Relaxed crystal structures

RbK2PdF5 (P4/mbm), relaxed in r2SCAN:
{"group": "P4/mbm", "cell": {"a": 7.153, "c": 6.217}, "sites": [["Rb", "2a", 0, 0, 0], ["K", "4h", 0.1725, 0.6725, 0.5], ["Pd", "2d", 0, 0.5, 0], ["F", "2b", 0, 0, 0.5], ["F", "8k", 0.3629, 0.8629, 0.2223]]}

KGaF4 (Cmcm), relaxed in r2SCAN:
{"group": "Cmcm", "cell": {"a": 3.873, "b": 12.073, "c": 7.534}, "sites": [["Ga", "4a", 0, 0, 0], ["K", "4c", 0, 0.2717, 0.25], ["F", "4b", 0.5, 0, 0], ["F", "4c", 0, 0.0367, 0.25], ["F", "8f", 0, 0.1485, -0.048]]}

KScF4 (Cmcm), relaxed in r2SCAN:
{"group": "Cmcm", "cell": {"a": 4.092, "b": 16.445, "c": 5.996}, "sites": [["K", "4c", 0, 0.3133, 0.25], ["Sc", "4c", 0, 0.0853, 0.25], ["F", "4a", 0, 0, 0], ["F", "4c", 0, 0.5823, 0.25], ["F", "8f", 0, 0.1711, 0.0216]]}

KYF4 (Cmcm), relaxed in r2SCAN:
{"group": "Cmcm", "cell": {"a": 4.363, "b": 17.723, "c": 6.126}, "sites": [["K", "4c", 0, 0.3034, 0.25], ["Y", "4c", 0, 0.0889, 0.25], ["F", "4a", 0, 0, 0], ["F", "4c", 0, 0.5902, 0.25], ["F", "8f", 0, 0.1757, 0.0082]]}

KScF4 (Cmcm), relaxed in r2SCAN:
{"group": "Cmcm", "cell": {"a": 4.078, "b": 12.342, "c": 7.882}, "sites": [["Sc", "4a", 0, 0, 0], ["K", "4c", 0, 0.2699, 0.25], ["F", "4b", 0.5, 0, 0], ["F", "4c", 0, 0.0433, 0.25], ["F", "8f", 0, 0.1553, -0.0575]]}

KLuF4 (Cmcm), relaxed in r2SCAN:
{"group": "Cmcm", "cell": {"a": 4.277, "b": 12.602, "c": 8.192}, "sites": [["Lu", "4a", 0, 0, 0], ["K", "4c", 0, 0.2708, 0.25], ["F", "4b", 0.5, 0, 0], ["F", "4c", 0, 0.0516, 0.25], ["F", "8f", 0, 0.1603, -0.0667]]}

KInF4 (Cmcm), relaxed in r2SCAN:
{"group": "Cmcm", "cell": {"a": 4.2, "b": 16.785, "c": 6.031}, "sites": [["K", "4c", 0, 0.311, 0.25], ["In", "4c", 0, 0.0863, 0.25], ["F", "4a", 0, 0, 0], ["F", "4c", 0, 0.5824, 0.25], ["F", "8f", 0, 0.1732, 0.0134]]}

KGaF4 (Cmc21), relaxed in r2SCAN:
{"group": "Cmc2_1", "cell": {"a": 3.878, "b": 15.242, "c": 5.815}, "sites": [["Ga", "4a", 0, 0.0804, 0.25], ["K", "4a", 0, 0.6681, 0.7875], ["F", "4a", 0, 0.0211, 0.9436], ["F", "4a", 0, 0.1488, 0.5078], ["F", "4a", 0, 0.1805, 0.0743], ["F", "4a", 0, 0.5694, 0.2336]]}

KGaF4 (P-6), relaxed in r2SCAN:
{"group": "P-6", "cell": {"a": 9.116, "c": 3.833}, "sites": [["Ga", "3j", 0.2475, 0.0265, 0], ["K", "3k", 0.5771, 0.0163, 0.5], ["F", "3k", 0.238, 0.0289, 0.5], ["F", "3j", 0.8177, 0.9772, 0], ["F", "3j", 0.4553, 0.2181, 0], ["F", "3j", 0.333, 0.8827, 0]]}
